Relaxed structures from a DFT study of Ta(CH3O) adsorbed on N-terminated ε-TaN(10-11)

They can include metastable forms and reference structures, such as a clean host or a free molecule. Learned potentials proposed many of the starting structures, and made any amorphous part.

A slab (CH3N48OTa49), relaxed in rev-vdW-DF2 with the first 56 atoms held:
102
Lattice="10.7408 0 0 0 10.4199 0 0 0 27.5" pbc="T T F"
N 3.712 1.023 6
N 9.083 3.628 6
N 3.712 6.233 6
N 9.083 8.838 6
Ta 5.541 0 6.553
Ta 0.17 2.605 6.553
Ta 5.541 5.21 6.553
Ta 0.17 7.815 6.553
Ta 2.224 0 6.961
N 7.594 0.559 6.961
Ta 7.594 2.605 6.961
N 2.224 3.164 6.961
Ta 2.224 5.21 6.961
N 7.594 5.769 6.961
Ta 7.594 7.815 6.961
N 2.224 8.374 6.961
Ta 9.648 0 7.369
Ta 4.277 2.605 7.369
Ta 9.648 5.21 7.369
Ta 4.277 7.815 7.369
N 0.735 1.023 7.922
N 6.106 3.628 7.922
N 0.735 6.233 7.922
N 6.106 8.838 7.922
N 5.292 1.023 8.447
N 10.662 3.628 8.447
N 5.292 6.233 8.447
N 10.662 8.838 8.447
Ta 7.12 0 9
Ta 1.75 2.605 9
Ta 7.12 5.21 9
Ta 1.75 7.815 9
Ta 3.803 0 9.408
N 9.174 0.559 9.408
Ta 9.174 2.605 9.408
N 3.803 3.164 9.408
Ta 3.803 5.21 9.408
N 9.174 5.769 9.408
Ta 9.174 7.815 9.408
N 3.803 8.374 9.408
Ta 0.486 0 9.816
Ta 5.857 2.605 9.816
Ta 0.486 5.21 9.816
Ta 5.857 7.815 9.816
N 2.315 1.023 10.369
N 7.685 3.628 10.369
N 2.315 6.233 10.369
N 7.685 8.838 10.369
N 6.872 1.023 10.894
N 1.501 3.628 10.894
N 6.872 6.233 10.894
N 1.501 8.838 10.894
Ta 8.7 0 11.447
Ta 3.33 2.605 11.447
Ta 8.7 5.21 11.447
Ta 3.33 7.815 11.447
N 0.017 0.565 11.829
Ta 0.014 2.6 11.85
Ta 5.399 5.184 11.849
N 5.381 3.147 11.862
N 0.016 5.769 11.858
Ta 0.026 7.809 11.864
N 5.383 8.369 11.853
Ta 5.382 10.412 11.857
Ta 7.433 2.609 12.269
Ta 2.076 5.21 12.269
Ta 7.438 7.81 12.272
Ta 2.07 10.408 12.26
N 3.89 1.024 12.8
N 9.266 3.629 12.805
N 3.921 6.217 12.786
N 9.264 8.84 12.791
N 8.393 1.01 13.337
N 3.038 3.599 13.348
N 3.072 8.786 13.34
N 8.426 6.223 13.352
Ta 10.275 0.052 13.865
Ta 4.978 2.579 13.941
Ta 10.349 5.251 13.938
Ta 4.997 7.79 13.924
N 1.594 0.572 14.243
Ta 1.48 2.621 14.286
N 6.997 3.184 14.323
Ta 6.883 5.195 14.27
N 1.658 5.8 14.333
Ta 1.542 7.807 14.297
N 7.015 8.384 14.338
Ta 6.858 10.395 14.28
Ta 9.1 2.642 14.605
Ta 3.733 5.239 14.594
Ta 9.125 7.888 14.596
Ta 3.696 10.368 14.665
N 0.007 3.628 15.148
N 5.369 0.938 15.163
N 5.388 6.171 15.162
N 0.026 8.914 15.32
Ta 1.242 10.288 16.163
O 1.381 0.034 18.034
C 1.653 0.484 19.338
H 2.613 1.022 19.364
H 0.853 1.161 19.676
H 1.704 10.043 20.023

A slab (CH3N48OTa49), relaxed in rev-vdW-DF2 with the first 56 atoms held:
102
Lattice="10.7408 0 0 0 10.4199 0 0 0 27.5" pbc="T T F"
N 3.712 1.023 6
N 9.083 3.628 6
N 3.712 6.233 6
N 9.083 8.838 6
Ta 5.541 0 6.553
Ta 0.17 2.605 6.553
Ta 5.541 5.21 6.553
Ta 0.17 7.815 6.553
Ta 2.224 0 6.961
N 7.594 0.559 6.961
Ta 7.594 2.605 6.961
N 2.224 3.164 6.961
Ta 2.224 5.21 6.961
N 7.594 5.769 6.961
Ta 7.594 7.815 6.961
N 2.224 8.374 6.961
Ta 9.648 0 7.369
Ta 4.277 2.605 7.369
Ta 9.648 5.21 7.369
Ta 4.277 7.815 7.369
N 0.735 1.023 7.922
N 6.106 3.628 7.922
N 0.735 6.233 7.922
N 6.106 8.838 7.922
N 5.292 1.023 8.447
N 10.662 3.628 8.447
N 5.292 6.233 8.447
N 10.662 8.838 8.447
Ta 7.12 0 9
Ta 1.75 2.605 9
Ta 7.12 5.21 9
Ta 1.75 7.815 9
Ta 3.803 0 9.408
N 9.174 0.559 9.408
Ta 9.174 2.605 9.408
N 3.803 3.164 9.408
Ta 3.803 5.21 9.408
N 9.174 5.769 9.408
Ta 9.174 7.815 9.408
N 3.803 8.374 9.408
Ta 0.486 0 9.816
Ta 5.857 2.605 9.816
Ta 0.486 5.21 9.816
Ta 5.857 7.815 9.816
N 2.315 1.023 10.369
N 7.685 3.628 10.369
N 2.315 6.233 10.369
N 7.685 8.838 10.369
N 6.872 1.023 10.894
N 1.501 3.628 10.894
N 6.872 6.233 10.894
N 1.501 8.838 10.894
Ta 8.7 0 11.447
Ta 3.33 2.605 11.447
Ta 8.7 5.21 11.447
Ta 3.33 7.815 11.447
N 5.388 3.17 11.829
Ta 5.385 5.205 11.85
Ta 0.029 7.789 11.849
N 0.013 0.554 11.853
Ta 0.012 2.597 11.857
N 0.01 5.752 11.863
N 5.387 8.374 11.858
Ta 5.396 10.415 11.864
Ta 7.441 2.593 12.26
Ta 2.062 5.213 12.269
Ta 7.446 7.815 12.269
Ta 2.067 10.415 12.272
N 3.894 1.025 12.791
N 9.26 3.629 12.8
N 3.896 6.234 12.805
N 9.291 8.822 12.786
N 8.442 0.971 13.34
N 3.022 3.615 13.337
N 8.408 6.203 13.348
N 3.056 8.828 13.352
Ta 4.904 2.658 13.865
Ta 10.348 5.184 13.941
Ta 4.979 7.856 13.938
Ta 10.368 10.394 13.924
N 6.964 3.176 14.243
N 1.645 0.57 14.337
Ta 1.487 2.58 14.28
Ta 6.85 5.225 14.287
N 1.626 5.789 14.323
Ta 1.513 7.8 14.27
N 7.029 8.405 14.334
Ta 6.912 10.413 14.297
Ta 3.755 0.072 14.596
Ta 3.729 5.247 14.605
Ta 9.103 7.844 14.594
Ta 9.065 2.553 14.665
N 5.378 6.233 15.148
N 10.739 3.542 15.163
N 0.018 8.776 15.162
N 5.395 1.1 15.319
Ta 6.617 2.467 16.166
O 6.782 2.587 18.038
C 7.093 2.968 19.355
H 8.006 3.583 19.369
H 6.26 3.548 19.784
H 7.255 2.07 19.97

A slab (CH3N48OTa49), relaxed in rev-vdW-DF2 with the first 56 atoms held:
102
Lattice="10.7408 0 0 0 10.4199 0 0 0 27.5" pbc="T T F"
N 3.712 1.023 6
N 9.083 3.628 6
N 3.712 6.233 6
N 9.083 8.838 6
Ta 5.541 0 6.553
Ta 0.17 2.605 6.553
Ta 5.541 5.21 6.553
Ta 0.17 7.815 6.553
Ta 2.224 0 6.961
N 7.594 0.559 6.961
Ta 7.594 2.605 6.961
N 2.224 3.164 6.961
Ta 2.224 5.21 6.961
N 7.594 5.769 6.961
Ta 7.594 7.815 6.961
N 2.224 8.374 6.961
Ta 9.648 0 7.369
Ta 4.277 2.605 7.369
Ta 9.648 5.21 7.369
Ta 4.277 7.815 7.369
N 0.735 1.023 7.922
N 6.106 3.628 7.922
N 0.735 6.233 7.922
N 6.106 8.838 7.922
N 5.292 1.023 8.447
N 10.662 3.628 8.447
N 5.292 6.233 8.447
N 10.662 8.838 8.447
Ta 7.12 0 9
Ta 1.75 2.605 9
Ta 7.12 5.21 9
Ta 1.75 7.815 9
Ta 3.803 0 9.408
N 9.174 0.559 9.408
Ta 9.174 2.605 9.408
N 3.803 3.164 9.408
Ta 3.803 5.21 9.408
N 9.174 5.769 9.408
Ta 9.174 7.815 9.408
N 3.803 8.374 9.408
Ta 0.486 0 9.816
Ta 5.857 2.605 9.816
Ta 0.486 5.21 9.816
Ta 5.857 7.815 9.816
N 2.315 1.023 10.369
N 7.685 3.628 10.369
N 2.315 6.233 10.369
N 7.685 8.838 10.369
N 6.872 1.023 10.894
N 1.501 3.628 10.894
N 6.872 6.233 10.894
N 1.501 8.838 10.894
Ta 8.7 0 11.447
Ta 3.33 2.605 11.447
Ta 8.7 5.21 11.447
Ta 3.33 7.815 11.447
Ta 0.029 2.579 11.849
N 5.388 8.38 11.829
Ta 5.385 10.415 11.85
N 0.01 0.542 11.862
N 5.387 3.164 11.858
Ta 5.396 5.205 11.864
N 0.013 5.764 11.853
Ta 0.012 7.807 11.857
Ta 2.062 0.004 12.269
Ta 7.446 2.605 12.269
Ta 2.067 5.206 12.272
Ta 7.441 7.803 12.26
N 3.896 1.024 12.805
N 9.291 3.612 12.786
N 3.894 6.235 12.791
N 9.261 8.839 12.8
N 8.408 0.994 13.348
N 8.442 6.181 13.34
N 3.022 8.825 13.337
N 3.055 3.618 13.352
Ta 4.979 2.647 13.938
Ta 10.368 5.184 13.924
Ta 4.904 7.868 13.865
Ta 10.348 10.394 13.941
N 6.964 8.386 14.243
Ta 6.85 0.016 14.286
N 1.626 0.579 14.323
Ta 1.513 2.59 14.27
N 7.029 3.196 14.334
Ta 6.912 5.203 14.297
N 1.645 5.78 14.337
Ta 1.487 7.79 14.28
Ta 3.729 0.037 14.605
Ta 9.103 2.634 14.594
Ta 3.754 5.282 14.596
Ta 9.065 7.763 14.665
N 5.378 1.023 15.148
N 0.018 3.566 15.162
N 10.739 8.752 15.163
N 5.394 6.31 15.32
Ta 6.616 7.678 16.165
O 6.77 7.809 18.037
C 7.062 8.21 19.353
H 7.326 9.279 19.376
H 7.911 7.625 19.739
H 6.187 8.041 19.999

A slab (CH3N48OTa49), relaxed in rev-vdW-DF2 with the first 56 atoms held:
102
Lattice="10.7408 0 0 0 10.4199 0 0 0 27.5" pbc="T T F"
N 3.712 1.023 6
N 9.083 3.628 6
N 3.712 6.233 6
N 9.083 8.838 6
Ta 5.541 0 6.553
Ta 0.17 2.605 6.553
Ta 5.541 5.21 6.553
Ta 0.17 7.815 6.553
Ta 2.224 0 6.961
N 7.594 0.559 6.961
Ta 7.594 2.605 6.961
N 2.224 3.164 6.961
Ta 2.224 5.21 6.961
N 7.594 5.769 6.961
Ta 7.594 7.815 6.961
N 2.224 8.374 6.961
Ta 9.648 0 7.369
Ta 4.277 2.605 7.369
Ta 9.648 5.21 7.369
Ta 4.277 7.815 7.369
N 0.735 1.023 7.922
N 6.106 3.628 7.922
N 0.735 6.233 7.922
N 6.106 8.838 7.922
N 5.292 1.023 8.447
N 10.662 3.628 8.447
N 5.292 6.233 8.447
N 10.662 8.838 8.447
Ta 7.12 0 9
Ta 1.75 2.605 9
Ta 7.12 5.21 9
Ta 1.75 7.815 9
Ta 3.803 0 9.408
N 9.174 0.559 9.408
Ta 9.174 2.605 9.408
N 3.803 3.164 9.408
Ta 3.803 5.21 9.408
N 9.174 5.769 9.408
Ta 9.174 7.815 9.408
N 3.803 8.374 9.408
Ta 0.486 0 9.816
Ta 5.857 2.605 9.816
Ta 0.486 5.21 9.816
Ta 5.857 7.815 9.816
N 2.315 1.023 10.369
N 7.685 3.628 10.369
N 2.315 6.233 10.369
N 7.685 8.838 10.369
N 6.872 1.023 10.894
N 1.501 3.628 10.894
N 6.872 6.233 10.894
N 1.501 8.838 10.894
Ta 8.7 0 11.447
Ta 3.33 2.605 11.447
Ta 8.7 5.21 11.447
Ta 3.33 7.815 11.447
N 5.378 3.153 11.848
Ta 5.385 5.195 11.85
N 0.02 5.77 11.848
Ta 5.396 10.397 11.85
N 0.013 0.563 11.859
Ta 0.022 2.603 11.862
Ta 0.02 7.805 11.86
N 5.38 8.358 11.858
Ta 2.071 -0.001 12.268
Ta 7.43 2.597 12.261
Ta 2.076 5.201 12.285
Ta 7.434 7.823 12.263
N 3.912 1.009 12.787
N 9.255 3.631 12.788
N 3.902 6.226 12.803
N 9.27 8.842 12.804
N 8.416 1.012 13.342
N 3.056 3.585 13.334
N 8.4 6.23 13.326
N 3.036 8.811 13.339
Ta 10.344 0.043 13.94
Ta 4.983 2.592 13.919
Ta 10.257 5.263 13.897
Ta 4.989 7.803 13.937
N 1.654 0.576 14.341
Ta 1.534 2.596 14.317
N 6.995 3.161 14.337
Ta 6.875 5.183 14.26
Ta 1.472 7.867 14.294
N 7 8.402 14.322
Ta 6.868 10.415 14.271
N 1.627 5.817 14.359
Ta 3.721 0.026 14.594
Ta 9.07 2.667 14.583
Ta 9.088 7.86 14.602
Ta 3.736 5.16 14.667
N 5.424 6.178 15.144
N 5.377 0.97 15.164
N 10.731 8.846 15.165
N 10.679 3.673 15.35
Ta 1.321 4.839 16.1
O 3.173 5.257 16.8
H 4.935 5.808 17.721
H 4.548 4.056 17.797
C 4.129 5.073 17.853
H 3.631 5.223 18.822

A slab (CH3N48OTa49), relaxed in rev-vdW-DF2 with the first 56 atoms held:
102
Lattice="10.7408 0 0 0 10.4199 0 0 0 27.5" pbc="T T F"
N 3.712 1.023 6
N 9.083 3.628 6
N 3.712 6.233 6
N 9.083 8.838 6
Ta 5.541 0 6.553
Ta 0.17 2.605 6.553
Ta 5.541 5.21 6.553
Ta 0.17 7.815 6.553
Ta 2.224 0 6.961
N 7.594 0.559 6.961
Ta 7.594 2.605 6.961
N 2.224 3.164 6.961
Ta 2.224 5.21 6.961
N 7.594 5.769 6.961
Ta 7.594 7.815 6.961
N 2.224 8.374 6.961
Ta 9.648 0 7.369
Ta 4.277 2.605 7.369
Ta 9.648 5.21 7.369
Ta 4.277 7.815 7.369
N 0.735 1.023 7.922
N 6.106 3.628 7.922
N 0.735 6.233 7.922
N 6.106 8.838 7.922
N 5.292 1.023 8.447
N 10.662 3.628 8.447
N 5.292 6.233 8.447
N 10.662 8.838 8.447
Ta 7.12 0 9
Ta 1.75 2.605 9
Ta 7.12 5.21 9
Ta 1.75 7.815 9
Ta 3.803 0 9.408
N 9.174 0.559 9.408
Ta 9.174 2.605 9.408
N 3.803 3.164 9.408
Ta 3.803 5.21 9.408
N 9.174 5.769 9.408
Ta 9.174 7.815 9.408
N 3.803 8.374 9.408
Ta 0.486 0 9.816
Ta 5.857 2.605 9.816
Ta 0.486 5.21 9.816
Ta 5.857 7.815 9.816
N 2.315 1.023 10.369
N 7.685 3.628 10.369
N 2.315 6.233 10.369
N 7.685 8.838 10.369
N 6.872 1.023 10.894
N 1.501 3.628 10.894
N 6.872 6.233 10.894
N 1.501 8.838 10.894
Ta 8.7 0 11.447
Ta 3.33 2.605 11.447
Ta 8.7 5.21 11.447
Ta 3.33 7.815 11.447
N 5.388 3.17 11.829
Ta 5.385 5.205 11.85
Ta 0.029 7.789 11.849
N 0.013 0.554 11.853
Ta 0.012 2.597 11.857
N 0.01 5.752 11.862
N 5.387 8.374 11.858
Ta 5.396 10.415 11.864
Ta 7.441 2.593 12.26
Ta 2.062 5.213 12.269
Ta 7.446 7.815 12.269
Ta 2.067 10.415 12.272
N 3.894 1.025 12.791
N 9.261 3.629 12.8
N 3.896 6.234 12.805
N 9.291 8.822 12.786
N 8.442 0.971 13.34
N 3.022 3.615 13.337
N 8.408 6.204 13.348
N 3.055 8.828 13.352
Ta 4.904 2.658 13.865
Ta 10.348 5.184 13.941
Ta 4.979 7.856 13.938
Ta 10.367 10.395 13.924
N 6.964 3.176 14.243
N 1.645 0.57 14.337
Ta 1.488 2.581 14.28
Ta 6.85 5.226 14.286
N 1.626 5.789 14.323
Ta 1.513 7.8 14.27
N 7.029 8.405 14.334
Ta 6.912 10.413 14.298
Ta 3.754 0.072 14.596
Ta 3.729 5.247 14.605
Ta 9.103 7.844 14.594
Ta 9.066 2.553 14.665
N 5.378 6.233 15.148
N 10.739 3.543 15.163
N 0.018 8.776 15.162
N 5.395 1.099 15.32
Ta 6.613 2.472 16.164
O 6.761 2.628 18.035
C 7.047 3.062 19.342
H 8.054 3.504 19.384
H 6.309 3.816 19.656
H 6.999 2.207 20.033
